Relaxed structures from a DFT study of a vacancy of B next to a vacancy of N in BN (F-43m)

They can include metastable forms and reference structures, such as a clean host or a free molecule. Learned potentials proposed many of the starting structures, and made any amorphous part.

A periodic cell (127 B and 127 N atoms), relaxed in r2SCAN:
254
Lattice="-7.2192 7.2192 7.2192 7.2192 -7.2192 7.2192 7.2192 7.2192 -7.2192" pbc="T T T"
B 7.258 5.403 -5.401
N 4.52 4.517 -4.517
N 8.133 4.51 -4.51
N 6.348 6.32 -4.537
N 4.505 8.126 -4.504
B 3.613 3.612 -3.612
B 7.221 3.607 -3.607
B 5.425 5.415 -3.62
B 3.611 7.219 -3.611
N 4.515 2.71 -2.71
N 8.121 2.706 -2.706
N 2.711 4.515 -2.711
N 6.32 4.514 -2.711
N 4.519 6.318 -2.714
N 2.706 8.124 -2.705
B 3.607 1.805 -1.805
B 7.218 1.804 -1.804
B 10.831 1.803 -1.803
B 5.415 3.61 -1.806
B 9.024 3.608 -1.802
B 3.613 5.415 -1.808
B 7.221 5.415 -1.805
B 1.804 7.219 -1.805
B 5.417 7.219 -1.808
B 3.608 9.025 -1.804
B 1.805 10.839 -1.794
N 4.506 0.9 -0.9
N 8.121 0.902 -0.902
N 11.728 0.903 -0.903
N 2.714 2.713 -0.907
N 6.315 2.706 -0.902
N 9.925 2.708 -0.902
N 0.903 4.512 -0.904
N 4.513 4.512 -0.904
N 8.121 4.512 -0.902
N 2.709 6.317 -0.905
N 6.317 6.317 -0.903
N 0.902 8.123 -0.902
N 4.512 8.122 -0.904
N 2.705 9.931 -0.898
N 0.899 11.758 -0.87
B 3.599 -0.004 0.004
B 7.219 0 0
B 10.834 0.002 -0.002
B 1.775 1.78 -0.004
B 5.41 1.802 0
B 9.024 1.805 0.001
B 3.607 3.608 0
B 7.218 3.609 0.001
B 1.804 5.412 -0.002
B 5.414 5.414 0
B -0.001 7.219 0
B 3.61 7.218 -0.001
B 1.804 9.024 0.002
B 0.004 10.839 0.005
N 4.511 -0.905 0.905
N 8.122 -0.901 0.901
N 11.735 -0.898 0.898
N 2.68 0.869 0.899
N 6.315 0.902 0.903
N 9.926 0.904 0.903
N 0.898 2.702 0.898
N 4.504 2.699 0.902
N 8.12 2.708 0.904
N -0.904 4.512 0.903
N 2.705 4.509 0.901
N 6.314 4.51 0.903
N 0.901 6.316 0.901
N 4.511 6.316 0.901
N -0.902 8.123 0.903
N 2.707 8.121 0.902
N 0.905 9.927 0.905
N -0.87 11.758 0.899
N 13.456 0.98 0.963
B 3.616 -1.811 1.811
B 7.22 -1.803 1.803
B 10.835 -1.799 1.799
B 1.816 -0.04 1.818
B 5.414 -0.002 1.805
B 9.026 0.002 1.804
B 12.657 0.004 1.777
B -0.004 1.78 1.777
B 3.598 1.794 1.805
B 7.219 1.805 1.805
B 10.828 1.808 1.806
B 1.799 3.603 1.799
B 5.41 3.605 1.805
B 9.022 3.612 1.807
B -0.003 5.412 1.804
B 3.606 5.412 1.803
B 7.217 5.415 1.807
B -1.805 7.219 1.805
B 1.803 7.218 1.803
B 5.413 7.218 1.805
B 0.002 9.024 1.804
B 3.611 9.022 1.805
B -1.795 10.84 1.805
B 1.81 10.823 1.811
N 4.515 -2.71 2.71
N 8.123 -2.703 2.703
N 2.709 -0.914 2.709
N 6.317 -0.902 2.707
N 9.928 -0.9 2.705
N 0.899 0.87 2.682
N 4.508 0.898 2.706
N 8.121 0.905 2.709
N -0.907 2.713 2.715
N 2.702 2.699 2.702
N 6.314 2.705 2.707
N 9.922 2.711 2.712
N -2.712 4.515 2.712
N 0.9 4.509 2.705
N 4.507 4.507 2.704
N 8.119 4.514 2.71
N -0.905 6.317 2.709
N 2.703 6.315 2.703
N 6.315 6.316 2.707
N -2.706 8.124 2.706
N 0.901 8.121 2.707
N 4.511 8.121 2.706
N -0.899 9.931 2.706
N 2.709 9.923 2.71
B 3.613 -3.613 3.613
B 7.219 -3.606 3.606
B 1.811 -1.811 3.616
B 5.416 -1.805 3.611
B 9.026 -1.803 3.607
B 0.004 -0.004 3.6
B 3.612 -0.002 3.612
B 7.22 0.001 3.61
B -1.806 1.805 3.608
B 1.804 1.794 3.599
B 5.413 1.804 3.609
B 9.023 1.808 3.614
B -3.613 3.612 3.613
B -0.001 3.608 3.608
B 3.607 3.606 3.607
B 7.219 3.612 3.611
B -1.809 5.415 3.614
B 1.802 5.412 3.607
B 5.411 5.413 3.609
B -3.612 7.219 3.611
B -0.002 7.218 3.61
B 3.606 7.22 3.606
B -1.804 9.025 3.609
B 1.805 9.022 3.611
N 4.513 -4.513 4.513
N 8.126 -4.498 4.497
N 2.709 -2.71 4.515
N 6.317 -2.706 4.512
N 0.905 -0.905 4.512
N 4.513 -0.903 4.513
N 8.122 -0.901 4.511
N -0.9 0.9 4.507
N 2.705 0.899 4.508
N 6.316 0.904 4.513
N -2.71 2.71 4.515
N 0.901 2.699 4.505
N 4.509 2.704 4.51
N 8.12 2.715 4.52
N -4.518 4.517 4.52
N -0.905 4.513 4.514
N 2.703 4.507 4.508
N 6.312 4.505 4.506
N -2.715 6.318 4.52
N 0.901 6.316 4.511
N 4.497 6.312 4.498
N -4.505 8.126 4.505
N -0.905 8.122 4.513
N 2.705 8.121 4.511
B 7.218 -5.426 5.426
B 5.416 -3.612 5.416
B 9.025 -3.61 5.412
B 3.611 -1.805 5.417
B 7.22 -1.806 5.414
B 1.804 -0.002 5.414
B 5.415 0.001 5.416
B 0 1.802 5.411
B 3.609 1.804 5.413
B 7.219 1.809 5.418
B -1.806 3.61 5.415
B 1.804 3.606 5.411
B 5.414 3.612 5.414
B -3.62 5.414 5.425
B 0 5.414 5.415
B 3.609 5.413 5.412
B 7.215 5.444 5.438
B -1.809 7.219 5.417
B 1.805 7.218 5.414
B 5.425 7.221 5.425
N 6.237 6.258 6.236
N 6.316 -4.51 6.316
N 4.511 -2.706 6.318
N 2.707 -0.902 6.318
N 6.317 -0.902 6.317
N 0.902 0.902 6.316
N 4.512 0.904 6.317
N -0.903 2.707 6.315
N 2.707 2.706 6.315
N 6.319 2.713 6.32
N -2.711 4.514 6.321
N 0.902 4.51 6.314
N 4.506 4.505 6.312
N -4.538 6.32 6.349
N -0.904 6.317 6.318
N 2.707 6.316 6.315
B 5.426 -5.427 7.219
B 3.606 -3.606 7.219
B 7.217 -3.615 7.217
B 1.803 -1.803 7.22
B 5.414 -1.806 7.22
B -0.001 0 7.22
B 3.61 0.001 7.22
B -1.804 1.804 7.218
B 1.805 1.805 7.219
B 5.417 1.809 7.219
B -3.607 3.607 7.221
B 0 3.609 7.218
B 3.611 3.612 7.219
B -1.805 5.415 7.221
B 1.806 5.415 7.217
B 5.438 5.444 7.216
B -5.401 5.401 7.257
N 4.497 -4.498 8.127
N 2.703 -2.703 8.124
N 0.901 -0.901 8.122
N 4.511 -0.901 8.123
N -0.903 0.902 8.121
N 2.709 0.905 8.122
N -2.707 2.706 8.122
N 0.903 2.708 8.121
N 4.52 2.715 8.121
N -4.511 4.511 8.133
N -0.902 4.512 8.121
N 2.709 4.514 8.12
B 5.411 -3.61 9.026
B 3.606 -1.803 9.026
B 1.804 0.002 9.026
B 0 1.805 9.025
B 3.614 1.809 9.024
B -1.803 3.608 9.025
B 1.806 3.613 9.022
N 2.705 -0.9 9.929
N 0.903 0.904 9.926
N -0.902 2.708 9.925
N 2.712 2.711 9.923
B 1.799 -1.799 10.835
B -0.003 0.002 10.834
B -1.803 1.803 10.831
B 1.806 1.808 10.828
N 0.898 -0.898 11.735
N -0.904 0.904 11.728
B 1.776 0.004 12.656
N 0.962 0.98 13.455

A periodic cell (127 B and 127 N atoms), relaxed in HSE06:
254
Lattice="-7.1926 7.1926 7.1926 7.1926 -7.1926 7.1926 7.1926 7.1926 -7.1926" pbc="T T T"
B 6.981 5.21 -5.21
N 8.084 4.514 -4.513
N 6.306 6.289 -4.504
N 4.477 8.091 -4.478
B 7.168 3.566 -3.566
B 5.365 5.382 -3.574
N 4.496 2.697 -2.696
N 8.088 2.697 -2.697
N 6.289 4.49 -2.691
N 4.495 6.294 -2.697
N 2.693 8.09 -2.694
B 3.582 1.8 -1.8
B 7.188 1.791 -1.791
B 10.803 1.789 -1.788
B 5.384 3.59 -1.788
B 8.992 3.595 -1.792
B 3.592 5.393 -1.797
B 7.191 5.392 -1.787
B 5.399 7.19 -1.802
B 3.603 8.981 -1.808
N 0.976 0.955 -0.954
N 4.486 0.892 -0.892
N 8.089 0.9 -0.9
N 11.692 0.894 -0.894
N 2.714 2.715 -0.899
N 6.289 2.693 -0.896
N 9.888 2.7 -0.901
N 4.498 4.499 -0.898
N 8.089 4.495 -0.898
N 2.697 6.294 -0.901
N 6.295 6.293 -0.899
N 0.899 8.092 -0.897
N 4.499 8.089 -0.904
N 2.702 9.884 -0.904
N 0.903 11.697 -0.886
B 3.6 -0.009 0.009
B 7.196 0 0
B 10.8 0.006 -0.006
B 1.751 1.786 -0.042
B 5.39 1.794 0.003
B 8.994 1.8 0.001
B 3.59 3.6 -0.007
B 7.19 3.595 0.005
B 1.793 5.39 -0.004
B 5.393 5.395 0.002
B 0 7.189 0
B 3.598 7.187 -0.002
B 1.801 8.979 -0.001
B 0.008 10.785 0.009
N 4.499 -0.901 0.901
N 8.092 -0.896 0.896
N 11.687 -0.893 0.893
N 2.688 0.886 0.904
N 6.293 0.898 0.9
N 9.887 0.903 0.898
N 0.893 2.698 0.893
N 4.495 2.697 0.899
N 8.089 2.699 0.9
N 2.694 4.495 0.896
N 6.292 4.496 0.899
N 0.896 6.293 0.896
N 4.494 6.293 0.897
N -0.898 8.092 0.9
N 2.698 8.091 0.897
N 0.9 9.886 0.901
N -0.886 11.697 0.904
N -0.955 0.955 0.976
B 3.61 -1.788 1.788
B 7.199 -1.796 1.796
B 10.792 -1.783 1.783
B 5.406 0.001 1.801
B 8.995 0.005 1.793
B 12.599 0.043 1.752
B -0.043 1.786 1.752
B 3.618 1.827 1.811
B 7.194 1.8 1.798
B 10.792 1.804 1.796
B 1.783 3.593 1.783
B 5.395 3.6 1.8
B 8.988 3.602 1.801
B -0.005 5.39 1.793
B 3.591 5.392 1.795
B 7.188 5.399 1.803
B 1.796 7.186 1.796
B 5.393 7.192 1.802
B -0.002 8.979 1.801
B 3.598 8.985 1.8
B 1.788 10.775 1.788
B 1.982 0.211 1.982
N 4.487 -2.691 2.691
N 8.092 -2.69 2.691
N 11.685 -2.698 2.699
N 2.679 -0.892 2.679
N 6.294 -0.897 2.698
N 9.89 -0.896 2.694
N 0.903 0.886 2.689
N 4.501 0.904 2.702
N 8.091 0.901 2.697
N -0.899 2.715 2.714
N 2.698 2.7 2.698
N 6.295 2.695 2.693
N 9.884 2.701 2.7
N 0.896 4.495 2.694
N 4.491 4.493 2.692
N 8.088 4.499 2.698
N -0.901 6.294 2.697
N 2.69 6.293 2.691
N 6.289 6.295 2.695
N -2.695 8.09 2.693
N 0.897 8.091 2.698
N 4.493 8.094 2.696
N -0.904 9.884 2.703
N 2.691 9.898 2.691
B 3.599 -3.599 3.599
B 7.199 -3.597 3.597
B 10.779 -3.598 3.598
B 1.788 -1.788 3.611
B 5.4 -1.8 3.598
B 8.993 -1.795 3.591
B 0.008 -0.009 3.6
B 3.627 0.025 3.627
B 7.198 0.002 3.598
B 10.785 0.007 3.591
B -1.8 1.8 3.583
B 1.81 1.827 3.619
B 5.404 1.808 3.603
B 8.992 1.798 3.592
B -0.007 3.6 3.59
B 3.598 3.606 3.598
B 7.185 3.602 3.593
B -1.798 5.393 3.592
B 1.795 5.392 3.591
B 5.389 5.397 3.599
B -0.002 7.187 3.598
B 3.596 7.186 3.597
B -1.808 8.981 3.603
B 1.799 8.985 3.598
N 4.494 -4.495 4.495
N 8.095 -4.478 4.478
N 2.691 -2.691 4.487
N 6.291 -2.695 4.493
N 9.892 -2.692 4.492
N 0.9 -0.901 4.499
N 4.495 -0.896 4.495
N 8.092 -0.897 4.494
N -0.892 0.892 4.486
N 2.702 0.904 4.502
N 6.297 0.904 4.5
N -2.697 2.697 4.496
N 0.899 2.697 4.495
N 4.496 2.697 4.496
N 8.091 2.698 4.496
N -0.898 4.499 4.498
N 2.691 4.493 4.492
N 6.294 4.479 4.478
N -2.698 6.294 4.496
N 0.897 6.293 4.494
N 4.478 6.29 4.478
N -4.479 8.091 4.478
N -0.904 8.089 4.5
N 2.695 8.094 4.493
B 7.222 -5.43 5.43
B 5.404 -3.611 5.404
B 8.989 -3.599 5.389
B 3.598 -1.8 5.401
B 7.193 -1.802 5.393
B 1.801 0.001 5.406
B 5.401 0.005 5.402
B 8.99 -0.002 5.393
B 0.002 1.794 5.391
B 3.603 1.808 5.404
B 7.195 1.802 5.399
B -1.789 3.59 5.385
B 1.8 3.6 5.395
B 5.392 3.61 5.393
B 9.003 3.574 5.365
B -3.574 5.382 5.366
B 0.002 5.395 5.393
B 3.599 5.397 5.389
B 7.15 5.441 5.407
B -1.802 7.19 5.399
B 1.802 7.192 5.393
B 5.429 7.163 5.43
N 6.238 6.217 6.238
N 6.298 -4.499 6.298
N 4.493 -2.695 6.292
N 8.09 -2.695 6.29
N 2.698 -0.897 6.295
N 6.292 -0.897 6.293
N 0.899 0.898 6.293
N 4.499 0.904 6.297
N -0.896 2.693 6.289
N 2.693 2.695 6.295
N 6.3 2.707 6.301
N -2.691 4.49 6.289
N 0.899 4.496 6.292
N 4.477 4.479 6.294
N -4.504 6.289 6.307
N -0.9 6.293 6.295
N 2.695 6.295 6.29
B -5.211 5.211 6.982
B 5.429 -5.43 7.222
B 3.596 -3.597 7.2
B 7.186 -3.608 7.187
B 1.796 -1.796 7.2
B 5.393 -1.802 7.194
B 0 0 7.196
B 3.598 0.002 7.198
B -1.791 1.791 7.188
B 1.797 1.8 7.195
B 5.399 1.802 7.195
B -3.566 3.566 7.168
B 0.005 3.595 7.191
B 3.592 3.602 7.186
B -1.787 5.392 7.191
B 1.803 5.399 7.188
B 5.406 5.441 7.15
N 4.478 -4.478 8.095
N 2.69 -2.69 8.093
N 6.289 -2.695 8.091
N 0.896 -0.896 8.092
N 4.494 -0.897 8.092
N -0.9 0.9 8.09
N 2.697 0.901 8.092
N -2.698 2.697 8.089
N 0.899 2.699 8.09
N 4.495 2.697 8.092
N -4.514 4.514 8.085
N -0.898 4.495 8.09
N 2.697 4.499 8.089
B 5.389 -3.599 8.989
B 3.591 -1.795 8.993
B 1.793 0.005 8.996
B 5.393 -0.002 8.991
B 0.001 1.799 8.995
B 3.592 1.798 8.993
B -1.792 3.595 8.992
B 1.8 3.602 8.988
B 5.365 3.574 9.004
N 4.491 -2.692 9.892
N 2.693 -0.896 9.89
N 0.897 0.903 9.888
N -0.901 2.7 9.888
N 2.699 2.701 9.884
B 3.598 -3.598 10.78
B 1.783 -1.783 10.792
B -0.006 0.006 10.801
B 3.59 0.007 10.785
B -1.789 1.789 10.803
B 1.796 1.804 10.792
N 2.698 -2.698 11.685
N 0.893 -0.893 11.688
N -0.895 0.894 11.692
B 1.751 0.043 12.6

A periodic cell (127 B and 127 N atoms, charge -1, net moment 1 μB), relaxed in r2SCAN:
254
Lattice="-7.2192 7.2192 7.2192 7.2192 -7.2192 7.2192 7.2192 7.2192 -7.2192" pbc="T T T"
B 7.119 5.318 -5.318
N 4.517 4.517 -4.516
N 8.123 4.518 -4.518
N 6.336 6.316 -4.523
N 4.493 8.125 -4.492
B 7.21 3.594 -3.594
B 5.406 5.413 -3.606
N 4.517 2.711 -2.711
N 8.121 2.706 -2.706
N 2.713 4.52 -2.714
N 6.318 4.511 -2.706
N 4.516 6.319 -2.71
N 2.702 8.123 -2.702
B 3.6 1.809 -1.809
B 7.217 1.8 -1.8
B 10.844 1.793 -1.793
B 5.411 3.608 -1.802
B 9.027 3.606 -1.798
B 3.611 5.415 -1.809
B 7.22 5.413 -1.799
B 1.804 7.22 -1.805
B 5.418 7.219 -1.81
B 3.611 9.022 -1.808
N 0.977 0.963 -0.963
N 4.505 0.898 -0.898
N 8.12 0.902 -0.902
N 11.734 0.897 -0.897
N 2.727 2.726 -0.906
N 6.314 2.705 -0.901
N 9.925 2.708 -0.901
N 4.517 4.517 -0.904
N 8.121 4.511 -0.9
N 2.708 6.318 -0.905
N 6.319 6.317 -0.903
N 0.902 8.122 -0.9
N 4.514 8.12 -0.905
N 2.708 9.925 -0.901
N 0.903 11.742 -0.883
B 3.604 -0.006 0.006
B 7.221 0 0
B 10.844 0.004 -0.004
B 1.759 1.781 -0.041
B 5.409 1.801 0.001
B 9.028 1.805 0.003
B 3.605 3.61 -0.01
B 7.217 3.608 0.004
B 1.801 5.409 -0.005
B 5.414 5.415 0
B 0 7.217 0
B 3.611 7.215 -0.002
B 1.806 9.019 0.002
B 0.006 10.834 0.006
N 4.515 -0.906 0.906
N 8.122 -0.9 0.9
N 11.733 -0.895 0.895
N 2.695 0.883 0.904
N 6.316 0.9 0.903
N 9.924 0.907 0.903
N 0.895 2.705 0.895
N 4.509 2.703 0.9
N 8.119 2.709 0.904
N 2.703 4.51 0.898
N 6.314 4.511 0.902
N 0.899 6.316 0.9
N 4.51 6.316 0.9
N -0.9 8.122 0.903
N 2.708 8.12 0.902
N 0.906 9.924 0.906
N -0.884 11.743 0.904
N -0.963 0.963 0.977
B 3.619 -1.803 1.803
B 7.225 -1.803 1.803
B 10.839 -1.789 1.789
B 5.419 -0.001 1.807
B 9.029 0.005 1.802
B 12.658 0.041 1.759
B -0.041 1.781 1.759
B 3.613 1.813 1.806
B 7.219 1.805 1.805
B 10.832 1.812 1.807
B 1.789 3.599 1.789
B 5.41 3.608 1.804
B 9.019 3.616 1.81
B -0.005 5.409 1.802
B 3.603 5.409 1.801
B 7.214 5.418 1.811
B -1.805 7.22 1.805
B 1.803 7.213 1.803
B 5.414 7.217 1.809
B 0.001 9.019 1.807
B 3.613 9.017 1.808
B 1.803 10.819 1.803
B 1.901 0.101 1.902
N 4.51 -2.707 2.707
N 8.124 -2.7 2.7
N 2.701 -0.904 2.702
N 6.318 -0.902 2.708
N 9.928 -0.897 2.704
N 0.903 0.884 2.696
N 4.513 0.901 2.709
N 8.121 0.905 2.708
N -0.906 2.726 2.727
N 2.703 2.702 2.703
N 6.315 2.702 2.702
N 9.918 2.714 2.714
N -2.714 4.52 2.714
N 0.897 4.51 2.704
N 4.505 4.506 2.699
N 8.116 4.516 2.709
N -0.905 6.318 2.708
N 2.699 6.314 2.7
N 6.312 6.316 2.705
N -2.702 8.123 2.702
N 0.901 8.12 2.708
N 4.511 8.12 2.707
N -0.901 9.925 2.709
N 2.707 9.928 2.707
B 3.616 -3.616 3.616
B 7.229 -3.61 3.611
B 10.829 -3.606 3.606
B 1.803 -1.803 3.62
B 5.421 -1.808 3.614
B 9.029 -1.8 3.603
B 0.006 -0.006 3.604
B 3.625 0.009 3.626
B 7.223 0.002 3.611
B 10.828 0.01 3.605
B -1.809 1.809 3.6
B 1.806 1.813 3.613
B 5.416 1.808 3.611
B 9.023 1.809 3.611
B -0.01 3.61 3.605
B 3.605 3.61 3.606
B 7.209 3.614 3.609
B -1.809 5.415 3.611
B 1.8 5.409 3.603
B 5.407 5.412 3.613
B -0.002 7.215 3.611
B 3.61 7.209 3.611
B -1.808 9.022 3.611
B 1.808 9.017 3.614
N 4.515 -4.515 4.515
N 8.128 -4.492 4.492
N 2.707 -2.707 4.511
N 6.318 -2.706 4.512
N 0.906 -0.906 4.515
N 4.513 -0.902 4.514
N 8.123 -0.9 4.511
N -0.898 0.898 4.506
N 2.708 0.901 4.513
N 6.318 0.905 4.515
N -2.711 2.711 4.518
N 0.9 2.703 4.509
N 4.508 2.702 4.509
N 8.119 2.71 4.516
N -4.517 4.516 4.517
N -0.904 4.517 4.518
N 2.699 4.506 4.506
N 6.313 4.492 4.493
N -2.71 6.319 4.516
N 0.9 6.316 4.511
N 4.492 6.31 4.493
N -4.493 8.125 4.493
N -0.905 8.12 4.515
N 2.706 8.12 4.512
B 5.426 -3.625 5.426
B 9.026 -3.613 5.408
B 3.613 -1.808 5.421
B 7.221 -1.809 5.414
B 1.806 -0.001 5.42
B 5.419 0.002 5.419
B 0 1.801 5.409
B 3.611 1.808 5.417
B 7.219 1.81 5.419
B -1.803 3.608 5.411
B 1.804 3.608 5.411
B 5.41 3.619 5.41
B 9.025 3.606 5.406
B -3.606 5.413 5.406
B -0.001 5.415 5.414
B 3.612 5.412 5.408
B 7.178 5.46 5.439
B -1.81 7.219 5.419
B 1.809 7.217 5.414
B 7.25 -5.452 5.452
B 5.452 7.188 5.452
N 6.322 -4.515 6.322
N 4.511 -2.707 6.318
N 8.122 -2.705 6.313
N 2.708 -0.902 6.319
N 6.316 -0.901 6.317
N 0.902 0.9 6.316
N 4.514 0.905 6.318
N -0.901 2.705 6.314
N 2.702 2.702 6.315
N 6.321 2.714 6.321
N -2.706 4.511 6.318
N 0.901 4.511 6.315
N 4.493 4.492 6.313
N 6.256 6.242 6.256
N -4.524 6.316 6.336
N -0.903 6.317 6.319
N 2.705 6.316 6.313
B -5.318 5.317 7.118
B 3.61 -3.61 7.23
B 7.215 -3.625 7.215
B 1.803 -1.803 7.226
B 5.414 -1.809 7.222
B 0 0 7.221
B 3.611 0.002 7.223
B -1.8 1.8 7.217
B 1.804 1.805 7.219
B 5.418 1.81 7.22
B -3.594 3.594 7.21
B 0.003 3.608 7.218
B 3.609 3.614 7.209
B -1.8 5.413 7.221
B 1.81 5.418 7.214
B 5.439 5.46 7.178
B 5.452 -5.452 7.251
N 4.492 -4.492 8.129
N 2.699 -2.7 8.125
N 6.312 -2.705 8.122
N 0.899 -0.9 8.122
N 4.51 -0.9 8.123
N -0.903 0.903 8.12
N 2.708 0.905 8.121
N -2.706 2.706 8.121
N 0.903 2.709 8.119
N 4.516 2.71 8.119
N -4.518 4.518 8.123
N -0.901 4.511 8.121
N 2.709 4.516 8.117
B 5.407 -3.613 9.027
B 3.603 -1.8 9.029
B 1.801 0.005 9.03
B 0.002 1.805 9.028
B 3.611 1.809 9.023
B -1.799 3.606 9.028
B 1.81 3.616 9.02
B 5.406 3.606 9.026
N 2.703 -0.897 9.928
N 0.903 0.907 9.924
N -0.901 2.708 9.926
N 2.713 2.714 9.919
B 3.606 -3.606 10.829
B 1.789 -1.789 10.839
B -0.004 0.004 10.844
B 3.605 0.01 10.828
B -1.793 1.793 10.845
B 1.807 1.812 10.832
N 0.895 -0.895 11.733
N -0.897 0.897 11.735
B 1.759 0.041 12.658
